Relaxed structures: amorphous Ge38Te46S16

A learned potential made each cell by melting and quenching, and DFT then relaxed it at 0 K.

A cell of the glass, with its volume free (38 Ge, 16 S and 46 Te atoms), relaxed in r2SCAN+rVV10:
100
Lattice="14.7187 0 0 0 14.7187 0 0 0 14.7187" pbc="T T T"
Ge 3.481 1.754 0.212
Ge 5.346 6.366 0.43
Ge 10.819 11.359 0.42
Ge 3.055 12.714 0.408
Te 14.576 9.054 0.588
Te 8.509 4.093 0.662
Te 1.053 1.076 0.906
S 3.953 10.751 0.937
Ge 14.274 5.348 0.995
Ge 9.757 6.23 1.512
Ge 2.363 7.869 1.463
Te 12.949 12.687 1.581
Ge 9.131 0.018 1.847
Te 4.316 3.683 1.907
S 12.863 4.012 2.131
Te 8.762 12.125 2.051
S 1.153 5.969 2.348
Te 1.808 13.641 2.474
Ge 6.864 3.432 2.579
S 8.505 7.44 2.932
Te 6.967 0.85 3.042
Ge 11.551 5.591 3.013
Ge 11.557 9.159 3.058
Te 11.097 0.846 3.281
Te 4.59 7.723 3.636
Te 1.281 10.218 3.646
Ge 13.436 10.853 3.665
S 12.605 7.273 4
Te 1.582 2.599 4.299
Ge 10.458 12.672 4.307
S 10.23 4.4 4.407
S 6.709 4.693 4.468
Ge 8.588 5.915 4.614
Te 4.927 10.009 5.137
Te 9.99 10.012 5.165
Ge 9.159 0.991 5.33
Ge 12.508 3.084 5.567
Ge 3.621 6.261 5.628
S 8.816 13.449 5.698
Ge 3.33 3.758 5.788
Ge 2.523 10.865 5.872
Te 13.434 12.32 5.863
Te 5.221 1.982 6.054
Te 0.022 1.793 6.41
Te 1.402 7.294 6.451
Te 2.903 13.367 6.476
Te 8.893 6.982 6.949
S 12.918 4.894 7.019
Ge 11.747 10.644 6.981
Te 11.434 1.13 7.206
Te 5.584 6.631 7.281
Ge 11.41 6.426 7.607
S 8.437 3.734 7.928
Te 12.834 8.625 8.199
Te 1.899 9.851 8.228
Ge 6.384 2.859 8.253
Te 2.5 3.721 8.323
Te 6.614 11.486 8.631
Ge 0.711 5.776 8.743
Ge 2.01 12.513 8.808
Te 10.703 12.489 8.785
Te 6.622 0.375 8.917
Ge 9.914 2.355 8.884
Ge 4.888 4.733 8.973
Te 14.434 13.84 9.066
S 11.038 5.997 9.823
Ge 8.716 11.302 10.139
Ge 11.374 3.833 10.226
Te 13.947 3.191 10.288
Te 5.434 8.391 10.302
Te 8.866 0.618 10.522
Te 9.642 8.903 10.479
Te 3.44 13.885 10.569
Ge 12.708 12.687 10.663
Ge 5.395 12.119 11.016
Ge 4.448 6.009 11.078
Te 1.957 6.556 11.05
S 7.917 5.879 11.798
Ge 7.583 8.078 11.834
Te 3.714 9.998 11.827
Te 12.079 0.026 12.115
S 13.548 6.696 12.239
Te 12.764 10.55 12.196
Te 5.993 2.732 12.321
Te 8.18 12.521 12.395
Ge 13.521 4.455 12.496
Te 3.258 2.891 12.598
Te 11.058 3.668 12.846
Ge 5.999 5.293 12.895
Te 1.579 12.55 12.886
Ge 10.399 13.382 13.627
Ge 5.45 10.981 13.877
S 0.307 3.97 14.078
Ge 14.245 11.448 14.191
S 3.327 6.959 14.276
Te 10.517 7.705 14.291
Te 7.009 8.763 14.305
S 9.274 0.509 14.405
Ge 13.084 7.13 14.384
Te 4.992 14.354 14.498

A cell of the glass, with its volume free (38 Ge, 16 S and 46 Te atoms), relaxed in r2SCAN+rVV10:
100
Lattice="14.4868 0 0 0 14.4868 0 0 0 14.4868" pbc="T T T"
S 9.617 0.325 0.099
Te 5.593 0.347 0.181
Ge 6.451 2.992 0.406
Te 11.268 3.646 1.025
Te 10.363 8.138 1.178
Te 5.48 10.214 1.208
Ge 7.881 13.623 1.292
S 12.466 11.616 1.413
Te 5.053 6.653 1.514
Te 1.661 8.311 1.486
Ge 13.029 9.32 1.588
Te 14.303 5.173 1.929
Te 3.848 4.216 2.205
Ge 10.457 5.797 2.334
Ge 3.278 9.963 2.626
Te 7.99 5.085 2.94
Te 1.92 12.206 2.908
Te 0.151 1.019 3.215
Te 2.894 1.268 3.49
Ge 1.953 5.645 3.629
Te 10.364 1.194 3.686
Te 7.747 8.534 3.765
S 9.358 11.963 3.792
Te 6.263 1.945 3.933
Te 5.462 12.515 3.945
Ge 5.345 7.555 3.985
Ge 8.603 3.007 4.494
Te 11.965 5.96 4.486
S 3.935 9.182 4.636
Ge 7.462 10.965 4.559
Te 0.246 8.996 4.922
Ge 9.215 13.791 5.097
Ge 1.015 11.429 5.224
S 1.2 4.023 5.289
Ge 6.787 14.289 5.251
Te 5.037 5.542 5.631
Ge 3.128 2.846 5.701
S 10.583 9.597 5.67
Te 13.178 12.678 5.722
Ge 14.105 0.717 5.781
Ge 10.71 7.435 6.288
S 8.587 6.678 6.606
S 7.329 11.028 6.791
Te 12.481 2.334 6.922
Te 1.759 0.962 7.305
Te 8.71 2.699 7.338
Ge 1.402 8.429 7.336
Ge 9.496 10.703 7.341
Ge 3.516 6.813 7.389
Te 10.261 13.244 7.463
Te 5.835 14.296 7.648
Ge 0.412 3.476 7.664
Te 14.261 6.318 7.742
Te 1.98 11.702 7.739
Te 6.024 2.527 8.03
S 5.289 8.024 8.119
Ge 9.053 5.237 8.223
S 13.036 9.925 8.239
Ge 13.874 11.965 8.269
Ge 11.874 7.096 8.438
S 11.167 4.948 8.835
Te 3.143 4.801 9.078
S 4.994 11.249 9.448
Te 9.304 9.611 9.635
S 7.707 5.619 9.932
Ge 4.473 9.099 9.864
Ge 11.927 8.977 10.14
Te 13.007 13.578 10.093
Te 1.892 8.725 10.295
Te 3.705 0.36 10.546
Te 0.102 2.798 10.646
Ge 1.188 6.013 10.606
Ge 3.229 12.146 10.814
Te 7.788 13.984 10.929
Ge 6.87 11.341 11.587
Te 9.828 2.702 11.694
Ge 9.124 5.186 11.68
Ge 3.14 3.271 11.848
S 10.737 6.705 11.847
Te 12.904 11.15 11.931
Te 5.751 8.258 11.993
Ge 0.693 0.478 12.119
Ge 5.801 0.726 12.08
Te 5.952 3.324 12.193
Te 13.113 3.958 12.694
S 4.773 12.011 12.683
Ge 9.873 13.336 12.707
Te 2.64 5.74 13.05
Ge 9.138 7.878 13.153
Te 13.521 8.716 13.44
Ge 4.263 9.89 13.425
S 8.01 5.786 13.514
Ge 1.691 9.593 13.641
Te 12.983 0.546 13.78
Te 2.132 1.951 14.078
Te 8.378 11.482 14.115
Te 1.624 12.263 14.09
Ge 13.467 12.512 14.134
Ge 0.767 4.246 14.194
Ge 9.052 2.596 14.276

A cell of the glass, with its volume free (38 Ge, 16 S and 46 Te atoms), relaxed in r2SCAN+rVV10:
100
Lattice="14.6761 0 0 0 14.6761 0 0 0 14.6761" pbc="T T T"
Te 11.926 1.896 0.025
Te 2.415 10.304 0.048
Ge 4.814 13.274 0.295
Ge 0.711 13.806 0.292
Ge 12.977 7.963 0.963
Ge 9.91 3.288 1.441
Te 5.917 8.821 1.363
Ge 0.785 2.413 1.626
Te 8.607 7.603 1.6
Te 0.938 7.69 1.606
S 14.083 4.17 1.982
Te 8.039 1.396 2.181
Te 6.546 3.717 2.16
S 11.506 13.686 2.26
Te 3.009 3.515 2.369
Ge 2.148 11.5 2.43
S 14.564 11.653 2.384
Te 3.278 13.855 2.437
Ge 12.505 0.985 2.485
Te 11.466 6.385 2.637
Ge 1.172 5.382 2.745
S 0.024 0.737 2.945
Te 10.988 10.637 2.989
Te 6.91 11.259 3.315
Ge 7.951 6.773 3.992
Te 5.374 6.964 4.025
Te 11.105 2.422 4.065
Ge 13.283 11.153 4.177
Ge 11.294 8.412 4.264
Te 2.833 9.865 4.295
Te 8.513 4.436 4.994
Te 8.545 12.891 5.062
Te 5.545 1.36 5.179
Ge 13.444 3.388 5.166
Te 1.7 6.097 5.204
Ge 5.214 10.542 5.181
Ge 3.489 4.052 5.476
Te 13.566 8.875 5.452
Te 9.166 8.278 5.833
Te 13.183 13.146 5.769
S 1.91 2.412 6.143
Ge 5.844 8.401 6.336
Te 2.393 13.241 6.351
Ge 6.692 14.033 6.427
Ge 3.437 0.891 6.629
Te 12.287 5.523 6.555
Ge 4.826 12.404 6.77
S 12.988 1.95 7.043
Ge 9.733 0.703 7.246
Ge 9.499 5.609 7.182
Ge 11.41 11.756 7.241
S 3.766 8.37 7.374
Ge 0.685 5.065 7.768
S 7.696 0.053 8.296
Ge 12.235 3.587 8.343
Te 3.367 4.493 8.424
Te 7.019 6.554 8.615
S 0.662 7.216 8.642
Ge 11.27 8.755 8.554
S 12.956 10.418 8.715
Te 9.738 3.003 8.828
Ge 4.439 6.855 8.847
Te 14.162 0.087 8.949
Te 11.361 13.839 9.013
Te 4.383 1.038 9.119
Te 4.578 11.928 9.338
Te 6.914 10.476 9.558
S 11.983 6.98 10.061
Te 14.038 3.839 10.248
S 9.771 9.598 10.189
Te 2.078 0.819 10.503
Ge 14.239 6.52 10.46
Te 0.421 12.708 10.56
Ge 7.675 5.097 10.819
Ge 12.798 11.381 10.785
Te 3.832 8.028 11.282
Te 5.238 3.963 11.362
Ge 10.416 11.298 11.539
Te 8.787 13.292 11.674
Ge 6.383 9.021 11.757
S 13.48 9.626 12.117
Ge 11.433 8.022 12.159
Te 7.97 7.137 12.518
Ge 3.825 5.711 12.64
Ge 0.594 7.133 12.749
S 1.732 5.037 12.77
Te 8.682 3.264 13.339
Te 2.704 12.68 13.279
S 13.196 13.093 13.631
Te 12.902 6.099 13.654
Te 5.259 1.056 13.784
Te 6.372 10.598 13.842
Te 1.071 1.593 13.894
Te 10.373 10.424 14.022
Ge 7.888 0.828 14.167
Ge 6.1 3.781 14.163
Ge 8.971 12.989 14.313
Ge 13.145 10.649 14.351
S 4.922 5.74 14.578
Ge 11.32 13.914 14.664

A cell of the glass, with its volume free (38 Ge, 16 S and 46 Te atoms), relaxed in r2SCAN+rVV10:
100
Lattice="14.5713 0 0 0 14.5713 0 0 0 14.5713" pbc="T T T"
Te 2.777 13.395 0.004
Te 11.529 1.636 0.14
Ge 7.545 7.635 0.314
Ge 12.715 12.97 0.281
Te 4.087 5.52 0.519
S 0.479 6.941 0.496
Te 14.149 10.484 0.54
Te 5.933 1.767 0.601
Te 0.766 3.03 0.557
Ge 10.627 4.572 0.818
Te 10.122 7.42 0.925
Ge 9.621 0.09 1.028
Ge 2.04 11.269 1.372
Te 3.397 9.091 1.676
Te 14.384 14.369 1.923
Ge 7.69 0.932 2.395
Te 10.809 12.803 2.474
Te 6.533 7.354 2.69
Ge 0.207 4.152 2.839
Te 4.221 2.064 2.932
S 13.028 5.527 2.887
Te 13.178 9.628 2.949
Te 6.074 11.61 2.875
Te 8.329 3.393 3.213
Ge 9.047 7.84 3.307
Ge 14.476 7.294 3.444
S 9.572 10.029 3.401
Te 1.914 12.546 3.665
Ge 12.511 14.37 3.821
Te 2.207 5.645 3.906
Ge 6.273 14.228 4.259
S 0.118 2.529 4.365
Ge 6.011 3.296 4.363
Ge 7.935 10.957 4.621
Ge 4.042 11.389 4.643
Te 11.068 1.777 4.655
Te 10.192 6.583 5.251
Te 5.498 5.563 5.489
Ge 1.791 3.432 5.616
Te 3.518 8.999 5.689
Te 8.49 13.262 5.695
S 14.064 7.482 5.78
Te 13.394 12.994 5.797
S 6.605 1.927 6.116
Ge 13.059 5.09 6.322
S 4.5 12.785 6.342
Te 7.049 9.2 6.352
Te 2.582 1.038 6.49
Ge 1.576 6.692 6.482
Ge 9.449 8.348 7.096
Te 11.341 10.15 7.167
Te 12.102 2.285 7.262
S 0.684 4.581 7.34
Ge 4.847 1.779 7.537
Ge 6.414 12.301 7.637
Ge 6.252 4.989 7.906
Ge 13.216 14.504 8.018
Ge 3.025 9.934 8.092
Te 8.697 4.221 8.343
Te 0.912 11.524 8.382
S 4.57 3.688 8.703
Te 12.286 6.128 8.802
Ge 9.705 6.607 8.921
Te 6.084 7.357 8.876
Te 10.622 13.985 8.88
Ge 2.953 13.878 9.119
Te 5.745 0.009 9.223
S 2.114 8.182 9.258
Ge 10.653 11.42 9.349
S 4.695 10.612 9.472
Te 8.199 10.875 10.007
Ge 0.897 9.778 10.342
Te 13.074 2.376 10.489
Ge 4.186 6.561 10.586
Te 1.844 1.203 10.688
Ge 3.438 12.038 10.855
Ge 11.123 4.097 10.999
Te 13.374 8.752 11.347
Ge 11.493 0.347 11.429
Ge 12.117 11.027 11.353
Te 1.597 5.29 11.595
Te 9.252 7.02 11.555
Te 13.604 13.135 11.706
S 5.668 4.772 11.854
S 2.045 10.654 12.026
Ge 8.969 9.577 12.122
S 4.94 8.137 12.166
Te 7.683 1.112 12.631
Te 3.767 1.481 12.662
Ge 9.86 2.68 12.816
Ge 3.655 4.114 12.843
Te 4.903 12.687 12.983
Te 12.205 5.507 13.139
S 10.771 10.551 13.106
Ge 5.884 6.504 13.35
Te 8.906 13.363 13.409
Ge 0.132 5.146 13.792
S 8.792 4.281 14.033
Ge 2.47 7.658 14.051
Te 7.292 10.064 14.065

A cell of the glass, with its volume free (38 Ge, 16 S and 46 Te atoms), relaxed in r2SCAN+rVV10:
100
Lattice="14.5535 0 0 0 14.5535 0 0 0 14.5535" pbc="T T T"
S 13.107 3.458 0.084
Ge 2.216 12.676 0.339
S 1.894 3.284 0.358
Te 8.009 11.44 0.503
Ge 6.64 14.169 0.5
Te 5.622 2.342 0.683
Te 12.988 7.441 0.687
Ge 11.303 14.383 0.785
Ge 4.573 8.649 1.029
Te 4.62 5.965 1.155
Ge 9.037 6.075 1.541
Te 2.229 9.612 1.754
Te 12.536 11.96 1.898
Te 1.144 14.489 2.124
Ge 9.924 2.389 2.207
Te 10.161 8.355 2.268
Te 5.085 12.773 2.255
Ge 8.244 0.458 2.554
Ge 6.745 6.576 2.579
Te 12.431 1.668 2.775
S 10.11 4.562 2.85
Te 6.309 9.156 2.952
Ge 4.942 1.952 3.154
Ge 3.503 -0.001 3.304
Ge 0.131 12.266 3.612
Te 9.723 13.115 3.735
Te 14.055 5.143 4.03
Te 3.753 4.019 4.163
Ge 2.286 9.181 4.306
Ge 11.484 0.228 4.739
Te 6.964 1.33 4.675
S 3.295 7.275 4.673
Ge 10.872 7.654 4.672
Te 6.602 5.234 4.854
Te 14.293 9.485 4.852
S 3.367 11.025 5.068
S 0.128 1.787 5.266
Ge 13.209 7.146 5.384
Te 13.176 13.108 5.824
Te 9.339 5.833 5.905
Te 3.177 14.486 5.915
S 10.377 9.426 5.988
Te 6.609 9.103 6.147
Ge 14.24 3.745 6.206
Te 10.284 1.893 6.353
Ge 3.534 2.625 6.424
Ge 4.57 7.214 6.658
Te 6.429 13.076 6.929
Ge 0.39 0.38 7.145
Ge 8.844 8.173 7.094
Ge 3.037 10.821 7.273
Ge 12.266 3.077 7.638
S 2.675 8.634 7.634
Te 1.786 4.067 7.732
Te 8.963 12.12 7.698
Te 13.096 6.672 7.922
S 1.158 11.806 7.938
Te 5.578 2.851 7.977
Ge 13.735 9.319 8.39
Ge 4.88 0.273 8.744
S 13.194 1.299 8.685
Te 5.001 11.466 8.835
Te 10.908 4.495 9.413
Te 9.708 14.03 9.501
Te 9.525 8.032 9.586
Te 6.394 7.308 9.72
Te 11.444 10.222 9.662
Ge 3.083 9.014 9.984
Te 3.673 6.42 10.077
Te 13.373 12.66 10.2
Te 2.148 0.497 10.302
Ge 1.408 11.775 10.321
Te 0.501 9.003 10.792
Ge 14.125 1.564 10.919
Te 0.359 4.215 11.017
Te 6.393 0.44 11.116
S 7.546 10.978 11.052
Te 11.033 2.381 11.233
Ge 8.272 13.101 11.498
Te 4.532 3.493 11.841
S 8.233 5.011 12.321
Ge 6.586 6.602 12.263
Te 4.796 13.218 12.568
Ge 12.774 12.67 12.719
Ge 4.134 5.986 12.79
Ge 2.491 14.474 12.887
Te 11.417 7.705 12.967
Ge 6.907 10.169 13.047
S 10.916 11.498 13
Te 4.317 9.744 13.141
Ge 11.173 3.674 13.527
S 7.766 8.155 13.453
S 12.758 0.172 13.553
Ge 0.364 4.331 13.565
Ge 3.383 2.137 13.691
Ge 9.848 5.751 13.688
Ge 9.497 13.177 13.705
Te 0.922 6.766 14.252
Te 14.362 11.285 14.309
S 9.8 2.156 14.506

A cell of the glass, with its volume free (38 Ge, 16 S and 46 Te atoms), relaxed in r2SCAN+rVV10:
100
Lattice="14.5992 0 0 0 14.5992 0 0 0 14.5992" pbc="T T T"
Te 6.331 3.045 0.24
S 3.675 11.873 0.222
S 5.871 6.989 0.454
Te 13.85 4.931 0.596
S 9.653 0.983 0.67
Te 2.257 8.384 0.967
S 3.018 4.635 1.188
Ge 10.753 11.267 1.193
Ge 7.499 1.068 1.55
Ge 3.994 6.594 1.624
Ge 6.44 8.934 1.553
Te 0.829 13.696 1.732
Te 3.466 0.734 1.945
Ge 4.453 3.146 2.022
Te 13.444 11.535 2.007
Ge 6.465 13.465 2.046
Ge 13.894 1.13 2.306
Ge 4.112 9.521 2.429
S 8.512 12.788 2.825
Te 10.437 8.287 2.986
Ge 13.472 4.848 3.168
S 12.116 0.352 3.466
Te 14.131 7.348 3.542
S 7.98 1.761 3.681
Te 0.63 2.945 3.736
Te 7.654 7.889 3.699
S 11.442 4.209 3.843
Te 2.957 11.372 3.831
S 4.98 3.914 4.074
Te 4.43 7.394 4.093
Ge 5.078 12.844 4.054
Ge 12.82 12.897 4.145
Ge 6.081 2.115 4.797
Ge 11.985 7.707 5.01
Te 3.923 0.445 5.055
Ge 8.52 13.044 5.077
Te 10.753 11.723 5.514
Ge 11.202 5.472 5.732
Te 6.501 11.556 5.761
Te 8.611 5.528 5.912
Te 0.466 10.022 5.92
Te 0.256 12.818 5.937
Te 1.292 5.654 6.317
Te 0.004 1.483 6.685
Ge 8.739 0.23 6.926
S 10.81 0.901 6.978
Te 12.758 9.068 7.144
Te 6.969 2.177 7.212
Ge 12.021 13.516 7.327
Te 5.343 5.083 7.647
S 7.171 8.785 7.611
Ge 14.5 3.929 7.705
Te 4.722 14.391 7.897
Te 12.002 4.453 8
Te 3.446 8.803 8.043
Ge 3.079 6.21 8.097
Ge 8.402 6.979 8.15
Ge 8.09 11.096 8.379
S 10.519 7.561 8.49
Te 2.611 12.629 8.482
Ge 3.06 2.14 8.84
Te 13.827 0.588 9.243
Te 8.001 14.071 9.355
Ge 11.372 12.345 9.508
Ge 5.67 8.61 9.575
Ge 1.784 0.159 9.815
Ge 6.668 6.11 9.789
S 9.807 10.766 10.032
Te 13.708 11.299 10.15
Te 0.665 3.596 10.212
Te 6.151 11.073 10.196
Ge 2.1 5.778 10.297
Te 8.124 3.917 10.517
Ge 2.063 9.343 10.511
Ge 10.91 8.637 10.575
S 0.734 7.455 10.699
Ge 10.19 14.069 10.89
Te 4.646 2.567 10.965
Te 10.875 1.956 11.363
Te 12.127 5.683 11.714
Te 8.54 7.942 11.804
Ge 9.55 5.57 11.94
Te 4.206 5.651 11.881
Te 4.15 8.492 12.059
Te 1.662 14.395 12.417
Ge 2.813 11.799 12.594
S 9.089 13.099 12.624
Te 5.892 14.225 12.643
Ge 13.547 11.506 12.742
Te 12.784 14.057 13.13
Ge 8.885 2.223 13.195
Ge 3.872 1.275 13.303
Te 11.67 9.945 13.625
S 0.87 10.769 13.56
Te 7.482 10.407 14.237
Ge 11.647 6.386 14.317
Te 9.468 4.693 14.431
Ge 10.477 13.422 14.353
Ge 5.796 12.431 14.504
Te 13.303 2.213 14.563
